Relaxed structures: Pnma CaSc2O4(100) on P42/nmc HfO2(101)

2 cells of CaSc2O4(100) on 3 of HfO2(101), with [010] along [10-1]; the film is strained by −0.2% and −3.7% in the plane and +1.6% along its normal. The learned potential PET-MAD placed the film on the substrate, for up to three pairs of terminations. DFT then relaxed up to 6 Å on each side of the interface, with the rest of the substrate held and the rest of the film rigid, and the same atoms of each slab alone.

The interface (16 Ca, 42 Hf, 148 O and 32 Sc atoms), relaxed in r2SCAN+rVV10:
238
Lattice="0 6.265 0 -10.6927 0 0 0 0 53.76" pbc="T T F"
O -8.926 5.683 7.16
O -5.362 5.683 7.16
O -1.798 5.683 7.16
O -7.128 2.238 7.364
O -3.564 2.238 7.364
O 0 2.238 7.364
Hf -8.917 1.302 7.995
Hf -5.352 1.302 7.995
Hf -1.788 1.302 7.995
Hf -10.681 4.524 8.091
Hf -7.116 4.524 8.091
Hf -3.552 4.524 8.091
O -8.907 3.644 8.676
O -5.343 3.644 8.676
O -1.778 3.644 8.676
O -7.134 0.114 8.92
O -3.57 0.114 8.92
O -0.006 0.114 8.92
O -8.915 1.509 10.062
O -5.35 1.509 10.062
O -1.786 1.509 10.062
O -10.691 4.261 10.325
O -7.126 4.261 10.325
O -3.562 4.261 10.325
Hf -8.911 3.38 10.921
Hf -5.347 3.38 10.921
Hf -1.783 3.38 10.921
Hf -10.692 0.277 10.965
Hf -7.127 0.277 10.965
Hf -3.563 0.277 10.965
O -8.91 5.679 11.548
O -5.346 5.679 11.548
O -1.782 5.679 11.548
O -7.128 2.149 11.815
O -3.564 2.149 11.815
O 0 2.149 11.815
O -8.911 3.565 13.005
O -5.346 3.565 13.005
O -1.782 3.565 13.005
O -7.128 0.022 13.289
O -3.564 0.022 13.289
O 0 0.022 13.289
Hf -7.128 2.3 13.88
Hf -3.564 2.3 13.88
Hf 0 2.3 13.88
Hf -8.911 5.433 13.88
Hf -5.346 5.433 13.88
Hf -1.782 5.433 13.88
O -8.911 1.446 14.471
O -5.346 1.446 14.471
O -1.782 1.446 14.471
O -7.128 4.168 14.755
O -3.564 4.168 14.755
O 0 4.168 14.755
O -8.911 5.593 15.936
O -5.346 5.593 15.936
O -1.782 5.593 15.936
O -7.128 2.05 16.22
O -3.564 2.05 16.22
O 0 2.05 16.22
Hf -8.911 1.196 16.811
Hf -5.346 1.196 16.811
Hf -1.782 1.196 16.811
Hf -7.128 4.328 16.811
Hf -3.564 4.328 16.811
Hf 0 4.328 16.811
O -8.911 3.474 17.402
O -5.346 3.474 17.402
O -1.782 3.474 17.402
O -7.128 6.196 17.686
O -3.564 6.196 17.686
O 0 6.196 17.686
O -8.911 1.356 18.867
O -5.346 1.356 18.867
O -1.782 1.356 18.867
O -7.128 4.077 19.152
O -3.564 4.077 19.152
O 0 4.077 19.152
Hf -7.128 0.091 19.742
Hf -3.564 0.091 19.742
Hf 0 0.091 19.742
Hf -8.911 3.223 19.742
Hf -5.346 3.223 19.742
Hf -1.782 3.223 19.742
O -8.911 5.502 20.333
O -5.346 5.502 20.333
O -1.782 5.502 20.333
O -7.128 1.959 20.617
O -3.564 1.959 20.617
O 0 1.959 20.617
O -8.907 3.339 21.801
O -1.794 3.378 21.804
O -5.325 3.47 21.85
O -3.49 6.05 22.087
O -0.003 6.095 22.122
O -7.213 6.063 22.156
Hf -10.687 2.071 22.604
Hf -7.138 2.097 22.728
Hf -3.666 2.266 22.666
Hf -8.939 5.165 22.749
Hf -1.773 5.186 22.736
Hf -5.317 5.357 22.76
O -5.323 1.186 22.866
O -1.841 1.372 23.32
O -9 1.302 23.425
O -10.629 3.802 23.594
O -7.209 3.971 23.665
O -3.521 4.098 23.687
O -6.959 1.532 24.749
O -1.266 5.535 24.699
O -9.042 5.385 24.836
O -5.41 5.434 24.921
O -3.868 1.943 24.977
Hf -1.949 1.084 25.297
O -0.049 1.74 25.54
Hf -8.726 1.067 25.555
Hf -0.009 4.027 25.707
Hf -7.27 4.362 25.685
Hf -3.951 4.051 25.812
Hf -5.383 0.977 26.099
O -8.764 3.105 26.22
O -1.992 3.271 26.2
O -3.275 6.06 26.225
O -5.745 3.139 26.266
O -7.28 6.199 26.628
O -10.556 5.282 27.205
O -4.702 1.015 28.022
O -4.093 4.063 28.009
Ca -2.177 5.381 28.095
Ca -2.503 2.338 28.276
O -1.044 0.853 29.006
O -1.047 3.791 29.12
Sc -10.248 5.471 29.349
Sc -5 5.579 29.445
O -7.014 2.417 29.513
Sc -5.092 2.465 29.504
O -6.944 5.506 29.501
Sc -10.319 2.357 29.66
O -9.271 0.75 30.078
O -9.276 3.956 30.129
O -3.069 5.528 30.291
O -3.132 2.362 30.416
Sc -7.366 0.821 30.747
Sc -7.364 3.984 30.788
O -5.283 0.846 30.884
O -5.269 4.001 30.905
Sc -1.945 0.777 31.03
Sc -1.962 3.952 31.03
O -0.541 2.351 31.449
O -0.558 5.498 31.359
O -7.989 2.373 32.194
O -7.966 5.52 32.201
Ca -9.801 0.785 32.58
Ca -4.565 2.384 32.583
Ca -9.813 3.95 32.577
Ca -4.59 5.523 32.593
O -2.674 0.799 32.973
O -2.676 3.944 32.979
O -5.874 0.811 33.776
O -5.874 3.944 33.776
O -10.669 2.378 34.195
Sc -7.299 2.375 34.193
O -10.669 5.51 34.195
Sc -7.299 5.507 34.193
Sc -2.013 2.372 34.275
Sc -2.013 5.504 34.275
O -8.463 0.808 34.739
O -8.463 3.94 34.739
O -3.84 2.375 35.186
O -3.84 5.507 35.186
Sc -10.29 0.816 35.65
Sc -5.002 0.807 35.734
O -1.633 0.806 35.73
Sc -10.29 3.949 35.65
Sc -5.002 3.939 35.734
O -1.633 3.939 35.73
O -6.429 2.374 36.149
O -6.429 5.506 36.149
O -9.659 2.38 36.958
O -9.659 5.513 36.958
Ca -7.764 0.795 37.334
Ca -7.764 3.928 37.334
Ca -2.419 2.365 37.38
Ca -2.419 5.498 37.38
O -4.315 0.812 37.754
O -4.315 3.945 37.754
O -1.083 0.808 38.564
O -1.083 3.94 38.564
Sc -10.349 2.376 38.979
O -6.981 2.373 38.982
Sc -10.349 5.509 38.979
O -6.981 5.505 38.982
Sc -4.945 2.379 39.064
Sc -4.945 5.511 39.064
O -9.187 0.811 39.527
O -9.187 3.943 39.527
O -3.118 2.374 39.972
O -3.118 5.507 39.972
Sc -7.36 0.8 40.438
Sc -7.36 3.933 40.438
O -5.323 0.811 40.517
Sc -1.954 0.81 40.519
O -5.323 3.943 40.517
Sc -1.954 3.942 40.519
O -0.529 2.377 40.937
O -0.529 5.51 40.937
O -7.993 2.371 41.744
O -7.993 5.504 41.744
Ca -9.951 0.81 42.149
Ca -4.43 2.375 42.135
Ca -9.951 3.943 42.149
Ca -4.43 5.507 42.135
O -2.636 0.808 42.502
O -2.636 3.941 42.502
O -5.893 0.809 43.338
O -5.893 3.941 43.338
Sc -7.337 2.376 43.686
Sc -7.337 5.508 43.686
O -10.617 2.376 43.771
O -10.617 5.508 43.771
Sc -1.985 2.377 43.96
Sc -1.985 5.509 43.96
O -8.398 0.809 44.332
O -8.398 3.942 44.332
O -3.941 2.375 44.582
O -3.941 5.508 44.582
Sc -4.98 0.808 45.128
Sc -4.98 3.941 45.128
O -1.628 0.809 45.204
O -1.628 3.941 45.204
Sc -10.363 0.809 45.274
Sc -10.363 3.942 45.274
O -6.325 2.375 45.879
O -6.325 5.508 45.879
O -9.508 2.377 46.456
O -9.508 5.509 46.456
Ca -7.874 0.81 46.607
Ca -7.874 3.942 46.607

The strained slab of Pnma CaSc2O4(100) alone (16 Ca, 64 O and 32 Sc atoms), relaxed in r2SCAN+rVV10:
112
Lattice="0 6.265 0 -10.6927 0 0 0 0 32" pbc="T T F"
Ca -2.518 2.366 6.752
Ca -2.518 5.498 6.752
O -4.152 0.8 6.901
O -4.152 3.932 6.901
O -0.974 0.799 7.472
O -0.974 3.932 7.472
O -6.962 2.366 8.143
Sc -5.003 2.366 8.085
O -6.962 5.498 8.143
Sc -5.003 5.498 8.085
Sc -10.325 2.365 8.225
Sc -10.325 5.497 8.225
O -9.28 0.799 8.761
O -9.28 3.931 8.761
O -3.041 2.366 9.011
O -3.041 5.498 9.011
Sc -7.328 0.8 9.396
Sc -7.328 3.933 9.396
O -5.263 0.8 9.584
O -5.263 3.932 9.584
Sc -1.987 0.799 9.675
Sc -1.986 3.932 9.675
O -0.542 2.365 10.012
O -0.542 5.497 10.012
O -7.978 2.365 10.845
O -7.978 5.498 10.844
Ca -9.779 0.798 11.225
Ca -4.596 2.366 11.218
Ca -9.778 3.931 11.225
Ca -4.596 5.499 11.218
O -2.647 0.797 11.606
O -2.647 3.929 11.606
O -5.871 0.801 12.421
O -5.871 3.933 12.421
O -10.666 2.367 12.839
Sc -7.296 2.364 12.838
O -10.666 5.5 12.839
Sc -7.296 5.497 12.838
Sc -2.01 2.361 12.92
Sc -2.01 5.494 12.92
O -8.46 0.797 13.384
O -8.46 3.93 13.384
O -3.837 2.364 13.831
O -3.837 5.497 13.831
Sc -10.287 0.806 14.295
Sc -10.287 3.938 14.295
Sc -4.999 0.796 14.378
O -1.63 0.796 14.375
Sc -4.999 3.929 14.378
O -1.63 3.928 14.375
O -6.426 2.363 14.793
O -6.426 5.496 14.793
O -9.656 2.369 15.603
O -9.656 5.502 15.603
Ca -7.761 0.784 15.979
Ca -2.416 2.355 16.025
Ca -7.761 3.917 15.979
Ca -2.416 5.487 16.025
O -4.312 0.802 16.399
O -4.312 3.934 16.399
O -1.08 0.797 17.209
O -1.08 3.93 17.209
Sc -10.346 2.366 17.624
O -6.978 2.362 17.627
Sc -10.346 5.498 17.624
O -6.978 5.495 17.627
Sc -4.942 2.368 17.709
Sc -4.942 5.501 17.709
O -9.184 0.8 18.172
O -9.184 3.932 18.172
O -3.115 2.364 18.617
O -3.115 5.496 18.617
Sc -7.357 0.79 19.083
Sc -7.357 3.922 19.083
O -5.32 0.8 19.162
Sc -1.951 0.799 19.164
O -5.32 3.933 19.162
Sc -1.951 3.932 19.164
O -0.526 2.367 19.581
O -0.526 5.499 19.581
O -7.99 2.361 20.389
O -7.99 5.493 20.389
Ca -9.948 0.8 20.793
Ca -4.427 2.364 20.78
Ca -9.948 3.932 20.793
Ca -4.427 5.497 20.78
O -2.633 0.798 21.146
O -2.633 3.93 21.146
O -5.89 0.798 21.983
O -5.89 3.93 21.983
Sc -7.334 2.365 22.331
Sc -7.334 5.498 22.331
O -10.614 2.365 22.416
O -10.614 5.498 22.416
Sc -1.982 2.366 22.605
Sc -1.982 5.498 22.605
O -8.395 0.799 22.977
O -8.395 3.931 22.977
O -3.938 2.365 23.227
O -3.938 5.497 23.227
Sc -4.977 0.798 23.773
O -1.625 0.798 23.849
Sc -4.977 3.93 23.773
O -1.625 3.931 23.849
Sc -10.36 0.799 23.919
Sc -10.36 3.931 23.919
O -6.322 2.365 24.524
O -6.322 5.497 24.524
O -9.505 2.366 25.101
O -9.505 5.498 25.101
Ca -7.871 0.799 25.252
Ca -7.871 3.932 25.252
